Relaxed structures from a DFT study of these cases:
- an O vacancy with added N near the interface of amorphous Al2O3 on amorphous InGaZnO4
- an O vacancy near the interface of amorphous Al2O3 on amorphous InGaZnO4

They can include metastable forms and reference structures, such as a clean host or a free molecule. Learned potentials proposed many of the starting structures, and made any amorphous part.

A periodic cell (Al52Ga20In20NO157Zn20, charge +1), relaxed in HSE06:
270
Lattice="11 0 0 0 11 0 0 0 25.6374" pbc="T T T"
N 5.437 6.947 0.068
O 0.23 9.915 0.229
Ga 8.322 3.708 0.275
O 7.541 9.424 0.331
In 2.533 3.894 0.501
Zn 6.85 0.226 0.614
Zn 3.602 0.498 0.684
O 8.962 5.318 0.987
Ga 5.573 5.186 1.081
In 10.934 6.101 1.109
In 3.472 7.464 1.085
O 1.337 7.695 1.087
In 9.411 9.062 1.126
O 5.833 3.221 1.172
O 3.732 5.327 1.413
O 3.057 2.175 1.613
O 9.048 2.662 1.602
Zn 10.954 2.848 1.646
O 3.324 9.728 1.552
O 0.39 0.933 1.721
Zn 1.459 9.669 1.809
O 5.571 0.314 2.107
O 0.864 4.449 2.178
O 9.689 7.467 2.52
Ga 5.782 2.059 2.553
O 8.851 10.487 2.618
O 6.372 5.623 2.776
Zn 8.425 5.739 2.845
O 4.431 7.709 3.005
Ga 10.421 0.281 3.133
Ga 2.883 1.99 3.415
In 4.366 9.894 3.39
Zn 8.812 2.804 3.526
O 0.45 9.688 3.489
O 1.18 6.705 3.666
O 7.136 1.908 3.788
O 4.623 2.663 3.873
Ga 1.379 4.849 3.941
Ga 10.821 7.91 3.93
Zn 5.034 4.692 3.985
O 2.953 0.307 4.081
O 9.207 4.539 4.198
O 1.689 2.973 4.343
Zn 3.005 7.093 4.25
In 6.106 7.401 4.313
O 6.161 9.47 4.324
O 10.086 1.495 4.438
In 7.62 10.918 4.411
O 3.237 5.16 4.56
Zn 1.692 10.106 4.995
O 7.944 6.967 5.072
O 3.105 8.805 5.103
Ga 5.729 2.368 5.501
O 6.208 4.171 5.487
Zn 0.11 2.786 5.619
O 10.715 8.05 5.718
O 0.813 4.821 5.818
O 8.925 10.15 5.83
In 8.249 5.037 5.929
O 6.688 0.932 6.082
O 5.113 6.811 6.09
In 2.764 3.959 6.304
O 4.136 2.262 6.539
Zn 0.328 6.46 6.678
In 8.776 8.222 6.687
O 0.997 10.659 6.74
In 3.96 8.268 6.941
In 9.951 0.406 7.097
Zn 2.772 0.858 7.076
O 9.741 2.509 7.117
O 1.48 2.476 7.151
O 4.241 10.348 7.34
Zn 5.629 5.354 7.368
O 9.447 6.245 7.357
O 1.851 7.57 7.569
O 7.439 4.437 7.761
O 7.054 8.795 7.819
Ga 0.926 9.16 7.845
In 6.417 10.819 7.791
O 3.963 4.458 7.937
O 10.202 8.909 8.45
O 8.392 0.386 8.522
In 8.043 2.568 8.521
Ga 4.363 2.696 8.502
O 6.037 1.906 8.655
In 0.235 3.042 8.755
Zn 8.554 5.534 8.987
O 3.309 1.144 9.07
O 4.235 8.282 9.055
Ga 3.892 10.174 9.223
O 10.898 0.995 9.299
O 5.915 6.062 9.278
O 1.992 9.7 9.326
O 9.451 3.836 9.62
Zn 2.269 7.536 9.564
In 6.316 8.103 9.634
O 5.649 10.407 9.911
Zn 1.617 0.495 9.979
O 1.616 3.911 10
Ga 9.992 7.964 10.064
O 8.328 7.091 10.194
O 4.471 3.408 10.346
Ga 4.692 5.264 10.368
O 0.473 6.953 10.39
In 9.349 0.25 10.502
Zn 6.002 1.392 10.566
O 7.931 1.782 10.697
O 3.195 6.378 10.778
Ga 2.815 3.015 11.152
O 9.741 9.379 11.28
O 2.079 1.403 11.583
In 1.189 5.352 11.605
In 9.142 3.114 11.683
O 3.408 9.331 11.817
O 5.406 5.904 12.031
Zn 7.497 6.383 11.962
Ga 4.218 7.492 11.981
O 5.917 8.429 11.976
O 5.194 1.226 12.276
O 10.944 3.71 12.287
Zn 5.056 10.313 12.279
O 10.08 1.035 12.473
O 2.8 4.205 12.525
O 8.082 4.665 12.468
Ga 0.883 1.25 12.943
Ga 9.801 8.928 13.082
O 8.298 7.788 13.243
Ga 2.293 9.118 13.29
Zn 4.329 4.855 13.427
O 0.541 8.289 13.413
O 3.242 7.362 13.51
O 0.597 5.628 13.644
Ga 5.946 2.024 13.7
O 7.806 2.213 13.784
Ga 6.679 8.459 13.792
O 1.504 10.759 13.837
O 5.864 3.826 14.036
Al 0.049 4.018 14.083
Al 7.722 4.096 14.092
O 6.262 10.21 14.066
O 0.821 2.419 14.318
O 9.506 9.999 14.548
Al 0.645 7.002 14.644
In 9.295 1.103 14.772
O 9.412 3.861 14.855
O 7.436 5.6 15.079
O 3.073 9.248 15.092
O 5.719 7.624 15.234
O 4.104 5.705 15.335
Al 3.617 7.522 15.317
O 5.327 1.463 15.388
O 10.189 7.273 15.588
Al 1.897 10.461 15.579
Al 6.185 10.942 15.67
O 3.046 3.393 15.783
Al 5.795 5.72 15.84
O 1.958 6.786 15.756
Al 1.369 2.515 16.048
O 0.665 4.261 16.01
Al 8.637 6.518 16.046
Al 9.808 9.013 16.018
Al 2.437 5.049 16.059
O 7.828 0.334 16.219
O 2.205 0.996 16.284
O 8.171 8.276 16.34
O 0.444 9.694 16.345
Al 4.582 2.783 16.388
O 10.485 1.891 16.465
Al 9.79 3.593 16.664
O 5.714 4.13 16.789
O 5.523 9.771 16.798
Al 6.497 8.235 16.926
O 8.056 2.855 17.241
O 8.932 5.182 17.207
O 3.942 7.683 17.279
O 6.638 6.41 17.38
Al 7.26 4.374 17.616
O 2.716 10.188 17.712
Al 7.895 1.192 17.76
O 2.497 5.212 17.832
Al 4.168 9.328 17.827
O 4.261 1.956 17.902
O 1.518 2.59 18.034
Al 2.612 1.065 18.112
Al 0.97 9.6 18.051
Al 2.704 6.884 18.299
O 10.325 3.543 18.485
O 1.355 7.966 18.544
O 10.181 9.117 18.544
O 6.472 0.591 18.634
Al 10.88 1.812 18.64
Al 1.165 4.308 18.659
O 6.719 8.519 18.708
O 0.849 0.21 18.83
O 9.313 0.855 18.751
O 0.139 5.758 18.95
Al 7.204 6.814 19.141
Al 9.457 5.073 19.196
O 7.448 4.779 19.334
O 8.942 6.856 19.31
Al 10.688 7.466 19.268
Al 5.091 1.565 19.437
O 4.538 9.386 19.623
Al 9.493 10.336 19.628
Al 6.375 10.011 19.756
O 3.306 0.931 19.869
O 3.455 6.758 19.906
O 1.947 4.235 20.342
O 0.467 1.932 20.435
O 5.916 2.879 20.442
O 5.953 6.434 20.363
O 7.992 10.202 20.459
Al 0.988 0.204 20.706
Al 4.837 7.806 20.693
Al 6.158 4.68 20.784
O 5.555 0.413 20.854
O 9.737 4.723 20.928
O 2.104 9.741 20.886
Al 3.757 10.541 20.9
O 0.065 7.511 21.002
Al 2.948 5.527 21.061
O 10.447 10.393 21.066
O 6.183 8.84 21.433
Al 1.322 3.006 21.469
Al 6.586 1.725 21.762
O 4.389 4.722 21.779
Al 0.023 5.792 21.773
Al 1.622 8.165 21.777
O 1.774 6.292 22.122
O 3.671 8.062 22.06
Al 7.597 9.659 22.081
O 8.234 2.395 22.207
O 7.163 4.91 22.315
Al 8.866 4.211 22.383
O 1.01 0.476 22.515
O 2.701 2.461 22.514
O 0.43 3.981 22.605
O 3.853 10.913 22.716
O 7.035 0.166 22.948
Al 4.132 3.391 22.93
Al 10.597 10.271 22.851
O 9.037 9.111 22.959
O 5.582 2.388 23.09
O 9.773 5.948 23.069
Al 2.469 0.845 23.309
O 0.714 8.858 23.261
Al 5.373 10.942 23.635
Al 9.315 7.499 23.708
Al 4.117 8.082 23.715
Al 8.667 1.699 23.812
Al 6.669 5.728 23.795
O 9.986 0.539 24.136
O 7.6 7.198 24.107
O 9.313 3.522 24.163
O 5.088 6.578 24.247
O 5.422 9.225 24.171
Al 0.099 3.905 24.3
O 4.087 3.55 24.686
O 2.77 8.137 24.758
O 2.149 0.516 24.964
Al 5.732 2.668 24.995
O 6.717 4.486 25.035
Al 0.984 8.421 25.008
O 5.17 0.856 25.13
Al 6.6 8.28 25.097
O 7.499 1.915 25.151
O 1 5.108 25.191
O 10.226 7.683 25.214
O 0.57 2.558 25.33
Al 0.439 0.736 25.492

A periodic cell (Al52Ga20In20NO157Zn20, net moment 1 μB), relaxed in HSE06:
270
Lattice="11 0 0 0 11 0 0 0 25.6374" pbc="T T T"
O 7.597 9.469 0.221
O 0.263 9.912 0.234
Ga 8.309 3.733 0.287
In 2.573 3.915 0.495
Zn 6.883 0.225 0.618
N 5.647 7.118 0.55
Zn 3.577 0.518 0.659
O 8.993 5.314 1.035
Ga 5.646 5.248 1.111
In 10.963 6.121 1.12
In 3.56 7.484 1.058
O 1.394 7.699 1.092
In 9.416 9.068 1.075
O 5.866 3.234 1.182
O 3.785 5.33 1.381
O 3.076 2.179 1.625
O 9.054 2.676 1.622
Zn 10.961 2.875 1.626
O 3.34 9.783 1.569
O 0.378 0.953 1.734
Zn 1.473 9.631 1.818
O 5.735 0.288 2.23
O 0.892 4.458 2.179
O 9.685 7.497 2.513
Ga 5.812 2.079 2.558
O 8.839 10.513 2.564
O 6.403 5.575 2.881
Zn 8.453 5.747 2.889
Ga 10.405 0.276 3.127
O 4.372 7.706 3.071
Ga 2.881 1.998 3.425
In 4.33 9.88 3.422
Zn 8.845 2.814 3.542
O 0.442 9.697 3.489
O 1.135 6.706 3.681
O 7.16 1.975 3.816
O 4.63 2.655 3.882
Ga 1.385 4.858 3.944
Ga 10.791 7.933 3.938
Zn 5.027 4.672 4.003
O 2.947 0.325 4.119
O 9.274 4.528 4.244
O 1.676 2.985 4.344
Zn 2.952 7.105 4.262
In 6.077 7.353 4.321
In 7.492 10.896 4.257
O 6.088 9.42 4.389
O 10.112 1.433 4.525
O 3.237 5.166 4.569
Zn 1.658 10.141 5.013
O 7.934 6.939 5.077
O 3.035 8.814 5.129
Ga 5.737 2.375 5.511
O 6.201 4.178 5.533
Zn 0.135 2.897 5.641
O 10.692 8.077 5.727
O 8.817 10.088 5.664
O 0.853 4.866 5.846
O 6.675 0.908 6.031
In 8.259 5.023 5.952
O 5.091 6.82 6.124
In 2.792 4 6.338
O 4.149 2.291 6.561
In 9.839 0.505 6.708
Zn 0.328 6.502 6.701
In 8.754 8.222 6.672
O 0.902 10.712 6.726
In 3.925 8.287 6.94
Zn 2.766 0.896 7.083
O 9.754 2.583 7.079
O 1.504 2.511 7.168
O 4.219 10.375 7.314
Zn 5.643 5.373 7.382
O 9.45 6.25 7.368
O 1.81 7.637 7.589
O 7.446 4.44 7.79
O 7.07 8.806 7.829
In 6.441 10.822 7.751
Ga 0.869 9.238 7.866
O 3.983 4.476 7.978
O 8.479 0.42 8.37
In 8.08 2.569 8.521
Ga 4.397 2.707 8.524
O 10.169 8.905 8.483
O 6.071 1.905 8.651
In 0.258 3.038 8.781
Zn 8.573 5.526 9.004
O 4.227 8.314 9.05
O 3.337 1.158 9.087
Ga 3.905 10.205 9.195
O 5.917 6.093 9.281
O 1.988 9.74 9.322
O 10.968 1.084 9.466
O 9.464 3.825 9.635
Zn 2.26 7.579 9.569
In 6.312 8.127 9.642
O 5.686 10.408 9.857
O 1.651 3.92 10.013
Zn 1.671 0.508 10.059
Ga 9.99 7.941 10.073
O 8.329 7.078 10.208
In 9.381 0.188 10.378
O 4.5 3.423 10.363
Ga 4.692 5.284 10.36
O 0.481 6.953 10.403
Zn 6.044 1.342 10.556
O 7.98 1.701 10.664
O 3.205 6.409 10.768
Ga 2.845 3.031 11.176
O 9.747 9.377 11.276
In 1.196 5.353 11.605
O 2.155 1.413 11.656
In 9.172 3.034 11.7
O 3.397 9.354 11.832
O 5.423 5.926 12.026
Zn 7.511 6.347 11.957
Ga 4.221 7.512 11.976
O 5.905 8.463 11.968
O 5.221 1.228 12.264
O 10.96 3.704 12.284
Zn 5.027 10.327 12.342
O 8.1 4.621 12.438
O 2.822 4.242 12.529
O 10.093 1.037 12.55
Ga 0.906 1.258 12.972
Ga 9.802 8.929 13.079
O 8.298 7.783 13.221
Ga 2.29 9.123 13.309
Zn 4.35 4.884 13.429
O 0.544 8.288 13.415
O 3.256 7.367 13.51
O 0.592 5.632 13.639
Ga 5.952 2.036 13.696
O 7.809 2.21 13.772
Ga 6.684 8.456 13.778
O 1.508 10.759 13.87
O 5.877 3.837 14.026
Al 0.066 4.018 14.079
Al 7.741 4.092 14.076
O 6.258 10.207 14.068
O 0.891 2.456 14.32
Al 0.648 6.999 14.646
O 9.505 9.979 14.55
In 9.311 1.09 14.747
O 9.428 3.85 14.843
O 7.455 5.603 15.055
O 3.089 9.248 15.096
O 5.734 7.624 15.225
O 4.122 5.71 15.338
Al 3.633 7.523 15.319
O 5.334 1.466 15.382
O 10.195 7.266 15.592
Al 1.92 10.458 15.614
O 1.971 6.785 15.745
Al 6.193 10.944 15.671
O 3.066 3.403 15.797
Al 5.818 5.716 15.832
O 0.677 4.269 16.023
Al 9.821 9.006 16.02
Al 1.39 2.523 16.055
Al 2.451 5.054 16.064
Al 8.638 6.515 16.052
O 7.838 0.331 16.205
O 2.229 1.006 16.292
O 8.183 8.277 16.341
O 10.502 1.888 16.443
Al 4.596 2.781 16.398
O 0.451 9.691 16.358
Al 9.798 3.584 16.656
O 5.736 4.127 16.781
O 5.53 9.767 16.79
Al 6.51 8.236 16.926
O 8.067 2.838 17.234
O 8.933 5.168 17.193
O 3.955 7.68 17.278
O 6.658 6.411 17.364
Al 7.277 4.356 17.617
O 2.722 10.182 17.692
Al 7.905 1.177 17.756
O 2.51 5.218 17.835
Al 4.18 9.327 17.83
O 4.283 1.955 17.91
O 1.528 2.595 18.034
Al 2.627 1.067 18.124
Al 0.978 9.6 18.067
Al 2.723 6.886 18.309
O 10.324 3.535 18.478
O 1.37 7.963 18.542
O 6.486 0.567 18.625
Al 10.888 1.811 18.638
Al 1.158 4.316 18.641
O 10.196 9.115 18.563
O 9.326 0.841 18.742
O 6.735 8.514 18.703
O 0.866 0.223 18.82
O 0.128 5.762 18.9
Al 7.21 6.807 19.144
Al 9.461 5.07 19.201
O 7.467 4.772 19.326
O 8.948 6.855 19.316
Al 10.7 7.46 19.27
Al 5.114 1.542 19.447
O 4.546 9.373 19.614
Al 9.49 10.33 19.641
Al 6.38 9.993 19.771
O 3.33 0.916 19.866
O 3.464 6.752 19.915
O 1.904 4.25 20.333
O 5.953 6.416 20.347
O 0.464 1.937 20.43
O 5.973 2.841 20.434
O 7.996 10.198 20.477
Al 0.983 0.216 20.706
Al 4.843 7.794 20.709
Al 6.16 4.656 20.787
O 2.08 9.77 20.849
O 5.566 0.387 20.852
O 9.771 4.721 20.928
Al 3.757 10.51 20.917
Al 2.957 5.501 21.045
O 0.109 7.495 20.995
O 10.446 10.402 21.072
O 6.2 8.819 21.421
Al 1.317 3.011 21.467
O 4.387 4.629 21.67
Al 6.603 1.697 21.785
Al 0.062 5.79 21.79
Al 1.665 8.182 21.769
O 3.63 8.205 22.003
O 1.821 6.291 22.133
Al 7.597 9.643 22.102
O 8.263 2.372 22.223
O 7.191 4.885 22.294
Al 8.878 4.217 22.382
O 1.008 0.492 22.514
O 2.702 2.471 22.499
O 0.446 3.984 22.618
O 3.864 10.949 22.723
Al 4.148 3.387 22.917
Al 10.609 10.264 22.856
O 7.011 0.142 22.961
O 9.058 9.096 22.959
O 5.607 2.405 23.098
O 9.803 5.948 23.07
Al 2.471 0.863 23.299
O 0.751 8.873 23.257
Al 4.158 7.965 23.646
Al 6.61 5.753 23.739
Al 9.313 7.483 23.727
Al 5.363 10.893 23.677
Al 8.7 1.723 23.836
O 5.074 6.507 23.76
O 7.621 7.172 24.141
O 10 0.537 24.155
O 9.325 3.536 24.177
O 5.404 9.185 24.182
Al 0.109 3.916 24.311
O 4.077 3.503 24.678
O 2.818 8.097 24.737
O 2.145 0.531 24.954
Al 5.745 2.685 24.998
O 6.711 4.527 25.045
Al 1.041 8.413 24.995
Al 6.594 8.251 25.112
O 5.192 0.845 25.17
O 7.515 1.938 25.158
O 1.015 5.111 25.203
O 10.274 7.674 25.209
O 0.57 2.561 25.335
Al 0.44 0.737 25.499

A periodic cell (Al52Ga20In20NO157Zn20, charge -1), relaxed in HSE06:
270
Lattice="11 0 0 0 11 0 0 0 25.6374" pbc="T T T"
N 5.424 6.998 0.116
Ga 8.278 3.744 0.218
O 0.243 9.899 0.227
O 7.536 9.444 0.276
In 2.568 3.927 0.476
Zn 6.856 0.225 0.62
Zn 3.528 0.537 0.628
Ga 5.604 5.335 0.996
O 8.932 5.336 0.985
In 3.564 7.459 1.012
In 9.388 9.072 1.042
O 5.863 3.282 1.149
In 10.921 6.125 1.115
O 1.39 7.686 1.083
O 3.76 5.274 1.496
O 3.042 2.191 1.614
O 9.04 2.71 1.585
Zn 10.947 2.888 1.586
O 3.314 9.834 1.574
O 0.353 0.963 1.703
Zn 1.45 9.61 1.801
O 0.826 4.481 2.201
O 5.803 0.316 2.318
Ga 5.805 2.142 2.528
O 9.636 7.518 2.5
O 8.793 10.555 2.495
O 6.356 5.655 2.8
Zn 8.388 5.773 2.83
O 4.299 7.728 3.037
Ga 10.358 0.292 3.069
Ga 2.838 2.029 3.413
In 4.254 9.899 3.434
Zn 8.84 2.88 3.488
O 0.395 9.72 3.471
O 1.056 6.738 3.704
O 7.143 2.086 3.802
O 4.589 2.694 3.841
Zn 4.928 4.716 3.844
Ga 1.337 4.892 3.95
Ga 10.717 7.972 3.934
O 2.899 0.37 4.142
In 7.355 10.935 4.115
O 9.243 4.591 4.215
Zn 2.879 7.142 4.22
In 5.996 7.355 4.277
O 1.655 3.026 4.359
O 5.997 9.421 4.411
O 10.109 1.473 4.462
O 3.188 5.214 4.569
O 7.86 6.964 5.031
Zn 1.592 10.187 5.012
O 2.956 8.844 5.108
Ga 5.706 2.461 5.458
O 6.127 4.274 5.459
O 8.715 10.096 5.498
Zn 0.138 2.966 5.662
O 10.601 8.133 5.728
O 6.576 0.935 5.936
O 0.832 4.921 5.874
In 8.196 5.056 5.907
O 5.044 6.883 6.123
In 2.788 4.059 6.35
In 9.759 0.557 6.458
O 4.15 2.356 6.568
In 8.632 8.258 6.567
Zn 0.258 6.56 6.697
O 0.803 10.752 6.71
In 3.846 8.329 6.915
O 9.748 2.604 7.028
Zn 2.754 0.972 7.084
O 1.501 2.552 7.178
O 4.141 10.427 7.28
Zn 5.61 5.425 7.353
O 9.372 6.331 7.354
O 1.713 7.725 7.605
O 7.412 4.442 7.74
In 6.363 10.855 7.652
O 7.058 8.857 7.825
Ga 0.812 9.339 7.917
O 3.978 4.521 7.991
O 8.438 0.443 8.133
In 8.084 2.573 8.473
Ga 4.415 2.747 8.541
O 6.083 1.913 8.658
O 10.13 9.085 8.662
In 0.246 3.031 8.806
Zn 8.535 5.525 8.98
O 4.184 8.362 9.01
O 3.329 1.201 9.111
Ga 3.879 10.261 9.171
O 5.914 6.136 9.259
O 1.971 9.805 9.347
O 10.966 1.122 9.585
O 9.42 3.797 9.606
Zn 2.262 7.632 9.57
In 6.278 8.165 9.642
O 5.684 10.412 9.775
O 1.683 3.913 9.994
In 9.373 10.917 9.953
Zn 1.669 0.538 10.171
O 8.333 7.058 10.218
Ga 9.985 7.915 10.153
O 4.523 3.458 10.359
Ga 4.708 5.315 10.365
O 0.498 6.951 10.391
Zn 6.138 1.254 10.556
O 8.095 1.477 10.592
O 3.227 6.459 10.758
Ga 2.876 3.038 11.177
O 9.76 9.386 11.315
In 1.232 5.361 11.583
O 2.191 1.442 11.748
In 9.193 2.827 11.711
O 5.893 8.506 11.936
O 3.376 9.375 11.89
O 5.457 5.948 12.018
Zn 7.551 6.265 11.966
Ga 4.231 7.537 11.995
O 10.952 3.712 12.161
O 5.268 1.237 12.25
O 8.145 4.513 12.396
Zn 4.989 10.351 12.427
O 2.864 4.293 12.49
O 10.174 1.158 12.857
Ga 1.001 1.296 13.143
Ga 9.806 8.925 13.111
O 8.298 7.759 13.191
O 0.559 8.265 13.441
Ga 2.291 9.117 13.382
Zn 4.353 4.932 13.458
O 3.296 7.338 13.533
O 0.598 5.597 13.643
Ga 5.942 2.06 13.715
O 7.797 2.196 13.809
Ga 6.692 8.438 13.762
Al 0.024 3.984 13.911
O 5.888 3.864 14.01
O 1.553 10.764 13.981
Al 7.782 4.062 14.064
O 6.251 10.19 14.063
O 1.071 2.65 14.359
O 9.511 9.927 14.595
Al 0.661 6.955 14.667
In 9.308 1.06 14.821
O 9.503 3.846 14.833
O 7.492 5.575 15.031
O 3.118 9.213 15.129
O 5.763 7.603 15.212
O 5.324 1.455 15.391
O 4.162 5.696 15.388
Al 3.666 7.496 15.36
O 10.207 7.212 15.607
O 1.997 6.749 15.742
Al 1.977 10.423 15.74
Al 6.189 10.928 15.67
Al 5.865 5.66 15.839
O 3.099 3.42 15.91
Al 1.427 2.545 16.136
Al 8.64 6.478 16.084
Al 9.851 8.952 16.05
O 7.83 0.284 16.218
Al 2.508 5.071 16.187
O 2.259 1.014 16.334
O 10.562 1.879 16.417
O 0.729 4.275 16.401
O 8.207 8.243 16.357
O 0.475 9.63 16.41
Al 4.604 2.734 16.477
Al 9.87 3.572 16.678
O 5.778 4.072 16.793
O 5.533 9.743 16.768
Al 6.52 8.22 16.921
O 8.103 2.756 17.193
O 8.933 5.108 17.185
O 6.693 6.385 17.345
O 3.999 7.666 17.33
Al 7.325 4.254 17.624
O 2.72 10.136 17.66
Al 7.896 1.119 17.779
O 2.616 5.253 17.95
Al 4.218 9.33 17.866
O 4.287 1.891 17.977
O 1.543 2.544 18.126
Al 1.003 9.534 18.132
Al 2.626 1.026 18.197
O 10.283 3.467 18.527
Al 1.135 4.322 18.523
Al 2.854 6.897 18.479
O 6.486 0.52 18.65
O 1.426 7.902 18.616
O 10.223 9.046 18.597
O 9.339 0.77 18.726
Al 10.891 1.778 18.689
O 6.761 8.495 18.686
O 0.874 0.187 18.836
O 0.085 5.722 18.859
Al 7.211 6.802 19.122
Al 9.449 5.008 19.243
O 7.513 4.653 19.323
O 8.938 6.802 19.334
Al 10.706 7.392 19.289
Al 5.101 1.424 19.517
O 4.569 9.452 19.588
Al 9.474 10.267 19.643
Al 6.351 9.909 19.813
O 3.333 0.807 19.944
O 3.537 6.74 20.109
O 1.825 4.264 20.328
O 6.013 6.314 20.314
O 5.977 2.783 20.43
O 0.42 1.887 20.477
O 7.99 10.139 20.485
Al 0.952 0.176 20.72
Al 6.199 4.575 20.756
O 1.959 9.69 20.783
O 5.659 0.344 20.936
O 9.767 4.692 20.975
O 0.101 7.415 21.015
Al 3.682 10.271 20.98
Al 2.935 5.42 21.088
O 10.403 10.381 21.086
Al 4.977 7.492 21.189
Al 1.278 3.009 21.447
O 6.248 8.759 21.449
O 4.361 4.492 21.628
Al 6.629 1.674 21.752
Al 0.073 5.744 21.833
Al 1.644 8.149 21.774
O 3.607 8.482 22.017
Al 7.613 9.631 22.128
O 8.248 2.369 22.214
O 1.856 6.292 22.187
O 7.154 4.861 22.299
Al 8.833 4.213 22.416
O 0.988 0.407 22.528
O 2.641 2.435 22.491
O 0.482 3.998 22.639
O 3.851 10.975 22.736
Al 4.126 3.277 22.872
O 5.095 6.708 22.923
Al 10.588 10.219 22.859
O 7.128 0.159 23.039
O 9.06 9.069 22.986
O 5.568 2.262 23.099
O 9.8 5.918 23.112
Al 2.44 0.834 23.287
O 0.717 8.828 23.255
Al 5.378 0.005 23.647
Al 6.466 5.841 23.669
Al 9.273 7.449 23.739
Al 4.173 8.059 23.664
Al 8.604 1.608 23.797
O 7.563 7.191 24.112
O 9.971 0.509 24.161
O 9.306 3.518 24.167
O 5.42 9.273 24.168
Al 0.078 3.916 24.31
O 4.064 3.522 24.63
O 2.789 8.089 24.703
O 2.109 0.525 24.946
O 6.636 4.522 24.926
Al 5.736 2.716 24.987
Al 1.021 8.393 24.981
Al 6.533 8.252 25.132
O 5.181 0.867 25.218
O 7.489 1.946 25.158
O 0.992 5.105 25.22
O 10.243 7.66 25.22
O 0.562 2.56 25.32
Al 0.404 0.734 25.472
